Relaxed structures from a DFT study of randomly placed Ru vacancies in RuSi (Pm-3m); 11.8 per 100 lattice sites, or 24% of the Ru sites

They can include metastable forms, forms that only their symmetry keeps from distorting, and reference structures, such as a clean host or a free molecule. Many lattices were held, and may come from another functional. Learned potentials proposed many of the starting structures, and made any amorphous part.

A periodic cell (81 Ru and 106 Si atoms), relaxed in PBEsol with the lattice free:
187
Lattice="-0.0029 -11.4899 5.7451 2.8608 -5.7539 -11.5099 14.337 2.8815 2.8835" pbc="T T T"
Si 4.198 -7.256 -10.03
Ru 5.739 -8.627 -8.652
Ru 8.548 -5.761 -8.573
Ru 2.799 -5.739 -8.647
Ru 11.459 -5.737 -8.627
Ru 5.664 -5.75 -8.394
Si 4.128 -7.326 -7.353
Si 4.175 -4.193 -7.291
Si 4.223 -12.854 -7.15
Si 7.093 -10.046 -7.197
Si 10.082 -7.175 -7.166
Si 12.913 -7.21 -7.232
Si 12.954 -4.241 -7.169
Si 4.19 -9.991 -7.14
Si 7.122 -7.184 -7.142
Si 10.054 -4.283 -7.149
Si 15.73 -4.282 -7.083
Si 7.091 -4.288 -7.049
Ru 2.889 -14.418 -5.8
Ru 5.678 -11.507 -5.799
Ru 11.527 -8.666 -5.768
Ru 14.316 -5.841 -5.784
Ru 5.806 -14.38 -5.742
Ru 8.525 -11.376 -5.747
Ru 8.562 -8.569 -5.749
Ru 2.833 -8.421 -5.724
Ru 8.611 -5.719 -5.73
Ru 11.496 -5.741 -5.72
Ru 11.616 -2.878 -5.694
Ru 2.865 -3.044 -5.646
Si 13.038 -10.232 -4.455
Si 4.256 -10.05 -4.501
Si 7.187 -4.247 -4.483
Si 9.993 -15.722 -4.353
Si 9.949 -12.878 -4.377
Si 12.877 -12.767 -4.376
Si 7.13 -7.174 -4.358
Si 1.424 -4.373 -4.354
Si 10 -4.234 -4.369
Si 9.975 -1.508 -4.387
Si 15.814 -1.403 -4.433
Si 4.253 -15.762 -4.254
Si 7.184 -15.788 -4.333
Si 4.185 -12.97 -4.311
Si 7.296 -12.936 -4.329
Si 10.075 -10.155 -4.33
Si 7.097 -10.027 -4.324
Si 4.259 -7.198 -4.328
Si 10.063 -7.174 -4.31
Si 13 -7.196 -4.278
Si 15.809 -7.129 -4.283
Si 4.331 -4.232 -4.333
Si 15.613 -4.241 -4.296
Si 12.972 -1.465 -4.301
Si 15.842 -9.947 -4.192
Si 13.126 -4.285 -4.205
Ru 5.606 -5.754 -3.079
Ru 5.702 -8.626 -2.954
Ru 5.839 -2.956 -2.959
Ru 11.455 -14.325 -2.859
Ru 14.316 -14.278 -2.93
Ru 2.858 -11.524 -2.898
Ru 5.742 -11.512 -2.939
Ru 2.846 -8.665 -2.894
Ru 14.31 -8.708 -2.893
Ru 8.587 -8.626 -2.9
Ru 11.471 -8.629 -2.917
Ru 8.546 -5.712 -2.878
Ru 11.523 -5.701 -2.869
Ru 8.633 -2.851 -2.902
Ru 5.768 -14.37 -2.849
Ru 8.598 -14.41 -2.817
Ru 11.447 -11.494 -2.849
Ru 11.5 -2.848 -2.812
Si 7.284 -12.797 -1.585
Si 15.792 -7.22 -1.606
Si 4.172 -7.114 -1.583
Si 15.605 -4.321 -1.594
Si 9.964 -12.917 -1.45
Si 4.3 -10.081 -1.459
Si 7.214 -10.136 -1.541
Si 9.946 -10.12 -1.504
Si 12.934 -10.113 -1.497
Si 15.849 -10.138 -1.48
Si 1.521 -7.163 -1.499
Si 7.155 -7.212 -1.476
Si 10.035 -7.175 -1.471
Si 12.983 -7.115 -1.521
Si 1.481 -1.491 -1.467
Si 4.405 -1.482 -1.518
Si 12.972 -1.525 -1.493
Si 7.047 -1.389 -1.469
Si 4.282 -13.065 -1.448
Si 13.029 -12.905 -1.445
Si 15.7 -12.835 -1.418
Si 1.414 -10.08 -1.429
Si 1.449 -4.301 -1.435
Si 10.052 -4.26 -1.413
Si 7.141 -4.241 -1.361
Si 12.863 -4.219 -1.377
Si 10.073 -1.424 -1.388
Si 4.467 -4.13 -1.345
Ru 5.703 -5.783 -0.113
Ru 14.326 -5.688 -0.055
Ru 2.907 -2.9 -0.071
Ru 2.891 -11.594 0.03
Ru 5.73 -11.575 -0.046
Ru 8.573 -11.526 0.023
Ru 11.443 -11.499 0.014
Ru 14.314 -11.436 0.031
Ru 2.867 -8.659 0.003
Ru 5.723 -8.652 -0.049
Ru 8.581 -8.625 0.001
Ru 11.462 -8.592 -0.03
Ru 14.336 -8.576 -0.036
Ru 2.848 -5.751 -0.033
Ru 8.575 -5.724 0.003
Ru 11.458 -5.658 0.028
Ru 8.572 -2.852 0.004
Ru 14.515 -2.863 -0.048
Ru 14.212 -0.055 -0.017
Ru 8.661 -0.02 0.034
Ru 2.883 -0.038 0.104
Ru 5.755 -0.027 0.073
Si 1.438 -10.068 1.443
Si 15.871 -10.126 1.368
Si 12.879 -10.021 1.438
Si 1.433 -7.187 1.412
Si 10.009 -7.2 1.433
Si 12.913 -7.194 1.42
Si 10.075 -4.246 1.436
Si 12.844 -4.237 1.439
Si 4.381 -1.544 1.392
Si 10.225 -1.477 1.403
Si 12.689 -1.528 1.38
Si 10.072 1.401 1.428
Si 12.84 1.403 1.403
Si 1.482 -13.024 1.531
Si 4.357 -12.997 1.515
Si 4.37 -10.158 1.493
Si 7.085 -10.108 1.487
Si 10.021 -10.037 1.451
Si 4.328 -7.124 1.475
Si 7.109 -7.106 1.498
Si 4.436 -4.355 1.454
Si 7.04 -4.354 1.455
Si 1.355 -4.234 1.508
Si 7.15 -1.483 1.478
Si 7.043 -12.783 1.563
Ru 5.718 -8.597 2.837
Ru 2.869 -5.73 2.85
Ru 14.232 -2.863 2.816
Ru 14.32 -0.017 2.842
Ru 14.363 -11.573 2.867
Ru 2.908 -11.519 2.925
Ru 8.564 -11.475 2.913
Ru 11.471 -11.491 2.907
Ru 14.346 -8.663 2.882
Ru 2.851 -8.615 2.897
Ru 8.563 -8.593 2.915
Ru 11.457 -8.598 2.886
Ru 8.612 -5.717 2.888
Ru 11.458 -5.703 2.921
Ru 14.312 -5.734 2.868
Ru 5.77 -2.898 2.925
Ru 8.717 -2.867 2.859
Ru 11.468 0.052 2.916
Ru 14.324 2.852 2.881
Si 1.465 -10.099 4.331
Si 7.071 -10.029 4.347
Si 4.409 -7.197 4.342
Si 12.883 -7.133 4.336
Si 7.191 -4.417 4.319
Si 12.811 -4.291 4.344
Si 4.42 -10.053 4.356
Si 10.066 -10.086 4.377
Si 12.824 -10.104 4.368
Si 7.087 -7.124 4.41
Si 9.96 -7.114 4.366
Si 13.043 -1.288 4.437
Si 10.056 -4.402 4.464
Ru 11.455 -8.535 5.735
Ru 14.264 -2.892 5.716
Ru 8.58 -8.571 5.783
Ru 14.33 -8.637 5.752
Ru 14.257 -5.737 5.767
Si 12.878 -7.135 7.212

A periodic cell (81 Ru and 106 Si atoms), relaxed in PBEsol with the lattice free:
187
Lattice="-2.8785 5.7632 -11.4664 2.8509 -11.5374 -5.7317 -14.39 -2.9107 -0.0151" pbc="T T T"
Si -12.969 -7.297 -15.763
Si -7.202 -7.212 -15.789
Si -4.317 -4.339 -15.77
Si -10.155 -7.293 -15.732
Si -1.412 -4.269 -15.732
Si -4.199 -7.341 -15.633
Si -7.396 -4.217 -15.574
Ru -8.693 -8.698 -14.349
Ru -8.66 -5.857 -14.268
Ru -2.869 -5.754 -14.338
Ru 0.044 -5.682 -14.323
Ru -14.352 -2.99 -14.284
Ru -5.748 -2.901 -14.328
Ru -2.855 -2.885 -14.299
Si -10.126 -4.266 -13.089
Si -12.906 -10.066 -12.986
Si -10.192 -10.062 -12.994
Si -1.531 -7.296 -12.98
Si -4.348 -7.196 -13.008
Si -4.442 -4.452 -12.983
Si -7.221 -4.351 -12.989
Si -4.344 1.499 -13.015
Si -13.003 -7.229 -12.916
Si -10.14 -7.244 -12.903
Si -7.175 -7.189 -12.917
Si -1.423 -4.306 -12.867
Si -12.975 -4.22 -12.884
Si -15.777 -1.551 -12.879
Si -12.941 -1.556 -12.905
Si -7.225 -1.509 -12.934
Si -10.018 -1.449 -12.948
Si -4.306 -1.442 -12.888
Si -1.418 -1.429 -12.892
Si -7.21 1.42 -12.907
Ru -11.74 -5.729 -11.57
Ru -14.384 -0.052 -11.594
Ru -5.773 -8.763 -11.457
Ru -8.669 -8.672 -11.482
Ru -11.562 -8.625 -11.527
Ru -2.922 -8.613 -11.469
Ru -0.024 -8.63 -11.469
Ru -5.822 -5.805 -11.479
Ru -2.926 -5.732 -11.47
Ru -0.032 -5.747 -11.466
Ru -11.435 -2.91 -11.504
Ru -8.605 -2.912 -11.505
Ru -5.705 -2.927 -11.451
Ru -11.519 -0.041 -11.479
Ru -5.763 -0.032 -11.468
Ru -2.897 0.009 -11.484
Ru -14.397 2.865 -11.533
Ru -11.517 2.872 -11.482
Ru -8.635 2.91 -11.494
Ru -5.781 2.864 -11.518
Ru -2.884 2.866 -11.504
Ru -2.906 5.727 -11.476
Ru -8.765 -5.753 -11.439
Ru -2.744 -2.854 -11.404
Ru -8.644 -0.015 -11.449
Si -15.735 -1.576 -10.169
Si -13.036 -7.15 -10.058
Si -12.947 -1.583 -10.094
Si -12.917 -10.203 -9.971
Si -10.184 -10.185 -9.971
Si -7.213 -10.134 -10.015
Si -4.371 -10.15 -10.021
Si -10.109 -7.215 -10.031
Si -7.274 -7.234 -10.018
Si -4.38 -7.229 -10.016
Si -1.446 -7.188 -10.02
Si -7.225 -4.346 -10.007
Si -1.482 -4.312 -10.026
Si -7.203 -1.474 -10.039
Si -1.479 -1.396 -10.031
Si -10.098 1.394 -10.046
Si -15.766 1.454 -10.033
Si -13.004 1.46 -10.024
Si -7.149 1.467 -9.992
Si -4.383 1.515 -9.991
Si -4.355 4.25 -10.017
Si -10.134 -4.284 -9.933
Si -4.253 -4.267 -9.948
Si -12.801 -4.22 -9.911
Si -10.109 -1.499 -9.949
Si -4.244 -1.536 -9.941
Ru -14.421 -3.067 -8.661
Ru -14.367 -0.103 -8.675
Ru -8.644 -11.598 -8.554
Ru -8.702 -8.703 -8.602
Ru -2.93 -8.683 -8.575
Ru -11.59 -8.635 -8.649
Ru -0.045 -8.613 -8.581
Ru -5.815 -5.804 -8.584
Ru -2.923 -5.808 -8.594
Ru -0.07 -5.537 -8.584
Ru -5.77 -2.917 -8.557
Ru -11.516 -0.065 -8.58
Ru -5.765 -0.021 -8.564
Ru -2.907 0.033 -8.62
Ru -8.649 2.885 -8.602
Ru -2.87 2.922 -8.623
Ru -5.812 -8.71 -8.546
Ru -11.587 -5.801 -8.513
Ru -8.725 -5.764 -8.512
Ru -8.685 -2.897 -8.508
Ru -8.63 -0.007 -8.545
Si -10.191 -12.987 -7.285
Si 1.437 -10.086 -7.257
Si -7.041 1.584 -7.292
Si -7.163 -10.213 -7.182
Si -4.403 -10.242 -7.168
Si -12.867 -10.144 -7.219
Si -10.242 -10.136 -7.207
Si -4.224 -4.355 -7.194
Si -12.788 -1.606 -7.2
Si -1.455 -1.491 -7.199
Si -4.324 -1.396 -7.163
Si -1.436 1.449 -7.191
Si -4.403 1.477 -7.173
Si -1.512 -10.152 -7.118
Si -12.874 -7.253 -7.064
Si -10.116 -7.259 -7.105
Si -7.308 -7.184 -7.117
Si -4.299 -7.212 -7.09
Si -1.553 -7.181 -7.072
Si -12.614 -4.085 -7.114
Si -10.073 -1.428 -7.089
Si -7.116 -1.373 -7.091
Si -10.036 1.338 -7.089
Si -7.281 -4.4 -7.048
Si -1.59 -4.432 -7.034
Si -10.191 -4.214 -7.005
Ru -11.542 -11.634 -5.782
Ru -8.731 -8.716 -5.773
Ru 0.026 -5.8 -5.774
Ru -14.354 -2.949 -5.824
Ru -2.865 -2.831 -5.814
Ru -14.382 -0.02 -5.771
Ru -0.082 -11.557 -5.721
Ru -2.961 -8.759 -5.696
Ru -0.023 -8.672 -5.73
Ru -5.751 -5.818 -5.726
Ru -5.659 -2.959 -5.668
Ru -8.489 -2.675 -5.68
Ru -11.53 -0.018 -5.708
Ru -2.847 0.025 -5.748
Ru -5.802 -11.534 -5.632
Ru -5.861 -8.677 -5.615
Ru -8.705 -11.554 -5.513
Si -10.286 -10.021 -4.458
Si -12.957 -7.235 -4.461
Si -7.348 -7.138 -4.456
Si -4.113 -4.494 -4.493
Si -12.934 -4.384 -4.462
Si -10.051 -4.361 -4.512
Si -4.416 -1.302 -4.462
Si -1.494 -7.159 -4.377
Si -1.453 -4.272 -4.389
Si -10.211 -1.575 -4.421
Si -4.376 1.411 -4.421
Si -4.356 -7.251 -4.279
Si 1.502 -7.251 -4.305
Si -7.149 -4.294 -4.263
Si -1.426 -1.568 -4.332
Si -12.991 -1.489 -4.325
Si -9.917 -7.417 -4.198
Si -1.393 1.52 -4.231
Si -7.33 -10.035 -4.114
Si -7.016 -1.583 -4.129
Ru -11.433 -5.867 -3.189
Ru -14.416 -2.958 -2.95
Ru -11.528 -2.973 -2.974
Ru -5.75 0.02 -2.953
Ru -8.587 -5.835 -2.903
Ru 0.044 -5.78 -2.919
Ru -5.721 -5.74 -2.863
Ru -2.859 -5.746 -2.895
Ru -8.655 -2.9 -2.875
Ru 0.078 -2.931 -2.941
Ru -2.912 -0.083 -2.878
Si -1.51 -1.545 -1.554
Si -12.97 -4.376 -1.491
Si -10.06 -4.373 -1.5
Si -7.132 -4.24 -1.49
Si -9.977 -1.378 -1.477
Si -7.193 -1.376 -1.481
Si -4.505 -1.263 -1.306

A periodic cell (81 Ru and 106 Si atoms), relaxed in PBEsol with the lattice free:
187
Lattice="-0.0171 -5.7227 11.5019 -8.6101 8.5949 5.7692 -11.5043 -8.6234 -2.878" pbc="T T T"
Ru -11.549 -8.557 -2.742
Si -10.115 -7.134 -1.382
Ru -14.264 -5.821 -0.043
Ru -8.64 -5.764 0.001
Ru -8.629 -2.878 0.022
Ru -5.766 -2.715 -0.018
Ru -11.512 -8.577 0.113
Si -1.683 1.383 1.242
Si -9.991 -1.362 1.349
Si -12.855 -4.333 1.379
Si -4.256 -4.331 1.403
Si -4.266 -1.383 1.44
Si -15.819 -4.385 1.492
Si -10.088 -4.447 1.495
Si -7.243 -4.374 1.508
Si -7.234 -1.438 1.456
Si -1.491 -1.37 1.48
Si -12.993 -1.332 1.548
Si -12.785 -7.162 1.557
Si -10.181 -7.017 1.608
Ru -5.719 0.007 2.711
Ru -14.215 -5.698 2.804
Ru -11.475 -2.852 2.814
Ru -11.423 0.099 2.844
Ru -8.644 -8.613 2.868
Ru -5.748 -5.733 2.882
Ru -17.257 -2.916 2.871
Ru -14.34 -2.852 2.862
Ru -8.655 -2.914 2.889
Ru -5.757 -2.853 2.876
Ru -2.869 -2.83 2.918
Ru -17.275 -0.004 2.864
Ru -8.576 0.019 2.885
Ru -5.649 2.774 2.921
Ru -2.88 0.034 3.137
Si -12.888 -7.232 4.188
Si -10.053 -7.101 4.191
Si -15.848 -4.371 4.234
Si -7.28 -4.375 4.229
Si -13.056 1.289 4.159
Si -12.946 -10.023 4.267
Si -10.088 -10.011 4.262
Si -7.269 -7.115 4.26
Si -12.8 -4.255 4.323
Si -12.889 -1.469 4.334
Si -15.732 -1.364 4.255
Si -15.744 1.305 4.252
Si -7.204 1.531 4.288
Si -10.083 1.562 4.273
Si -10.098 4.218 4.308
Si -7.122 4.2 4.347
Si -4.338 -4.261 4.359
Si -18.667 -1.474 4.352
Si -10.112 -1.479 4.399
Si -4.358 -1.383 4.359
Si -1.422 -1.42 4.39
Si -7.102 -1.333 4.374
Si -12.903 4.286 4.377
Si -10.185 -4.152 4.456
Si -4.394 1.38 4.561
Ru -14.398 -8.642 5.637
Ru -14.36 -5.791 5.647
Ru -11.513 -11.518 5.706
Ru -11.526 -8.622 5.671
Ru -8.649 -8.604 5.741
Ru -11.477 -5.77 5.691
Ru -14.324 -2.885 5.723
Ru -11.458 0.059 5.697
Ru -8.654 2.906 5.734
Ru -8.639 -5.707 5.753
Ru -5.771 -5.71 5.758
Ru -17.228 -2.908 5.753
Ru -2.843 -2.853 5.82
Ru -8.601 -2.821 5.775
Ru -5.719 -2.79 5.778
Ru -17.259 -0.002 5.775
Ru -14.343 0.01 5.758
Ru -8.54 0.105 5.757
Ru -14.299 2.898 5.796
Ru -8.648 5.746 5.761
Ru -11.506 5.784 5.801
Si -4.39 1.384 7.013
Si -12.896 -4.304 7.099
Si -12.934 -10.072 7.151
Si -10.118 -10.124 7.213
Si -10.089 -7.215 7.173
Si -15.73 -7.138 7.211
Si -13.034 -7.102 7.228
Si -7.153 -7.119 7.232
Si -4.397 -7.122 7.246
Si -15.7 -4.422 7.244
Si -1.421 -4.353 7.207
Si -10.079 -4.159 7.18
Si -15.816 -1.461 7.171
Si -18.721 -1.409 7.242
Si -12.776 -1.424 7.201
Si -4.304 -1.416 7.181
Si -12.793 1.417 7.232
Si -10.153 1.494 7.239
Si -10.064 4.215 7.221
Si -7.163 4.209 7.163
Si -4.4 -4.39 7.283
Si -7.19 -4.28 7.306
Si -10.142 -1.47 7.251
Si -7.239 -1.464 7.268
Si -15.856 1.475 7.26
Si -7.275 1.563 7.267
Ru -8.687 -11.48 8.634
Ru -14.397 -8.662 8.581
Ru -11.551 -8.735 8.601
Ru -8.662 -8.608 8.624
Ru -5.761 -8.564 8.631
Ru -17.293 -5.795 8.604
Ru -11.523 -5.802 8.598
Ru -2.862 -5.768 8.645
Ru -17.252 -2.926 8.64
Ru -14.383 -2.879 8.584
Ru -14.332 -0.01 8.621
Ru -8.633 0.038 8.62
Ru -5.741 0.002 8.623
Ru -5.73 2.832 8.582
Ru -8.617 5.683 8.641
Ru -8.635 -5.742 8.659
Ru -11.542 -2.969 8.678
Ru -5.709 -2.876 8.652
Ru -11.489 2.909 8.741
Ru -2.845 -2.937 8.776
Si -7.342 -4.182 9.922
Si -10.16 -1.403 9.928
Si -15.792 -7.175 10.015
Si -12.991 -7.152 10.004
Si -7.227 -7.135 10.028
Si -7.247 -1.473 10.013
Si -12.874 1.326 10.015
Si -10.221 1.275 9.951
Si -7.158 4.285 10.013
Si -12.929 -10.13 10.089
Si -10.11 -10.081 10.063
Si -7.217 -10.011 10.101
Si -10.028 -7.119 10.14
Si -4.355 -7.054 10.082
Si -18.69 -4.367 10.093
Si -1.341 -4.387 10.051
Si -15.699 -4.277 10.095
Si -13.083 -4.301 10.104
Si -9.974 -4.307 10.085
Si -15.733 -1.54 10.148
Si -12.969 -1.48 10.106
Si -4.306 -1.517 10.133
Si -7.184 1.431 10.054
Si -10.016 4.255 10.088
Si -4.223 -4.375 10.247
Ru -14.381 -8.664 11.47
Ru -11.496 -8.66 11.472
Ru -17.304 -5.778 11.487
Ru -14.405 -5.801 11.511
Ru -11.521 -5.729 11.477
Ru -5.851 -3.045 11.502
Ru -17.231 -2.919 11.527
Ru -11.504 -2.889 11.535
Ru -8.672 -2.769 11.537
Ru -5.769 -0.067 11.509
Ru -14.377 -0.019 11.517
Ru -11.505 -0.02 11.537
Ru -8.639 0.122 11.501
Ru -8.599 5.634 11.504
Ru -11.457 2.856 11.571
Si -9.968 -4.406 12.813
Si -4.183 -4.357 12.778
Si -15.689 -4.292 12.948
Si -12.985 -1.569 12.928
Si -15.758 -1.509 12.876
Si -4.273 -1.53 12.914
Si -15.773 -7.13 13.029
Si -18.799 -4.332 12.954
Si -13.021 -4.226 12.98
Si -10.125 -1.457 13.004
Si -7.191 -1.465 13.004
Si -10.055 1.43 12.976
Si -7.197 1.415 12.976
Si -7.355 -4.143 13.087
Ru -11.515 -0.06 14.442
Ru -8.653 -0.013 14.395
Ru -5.757 -0.041 14.387
Ru -14.4 -2.832 14.469
Si -7.255 1.476 15.783
Si -10.052 1.521 15.876
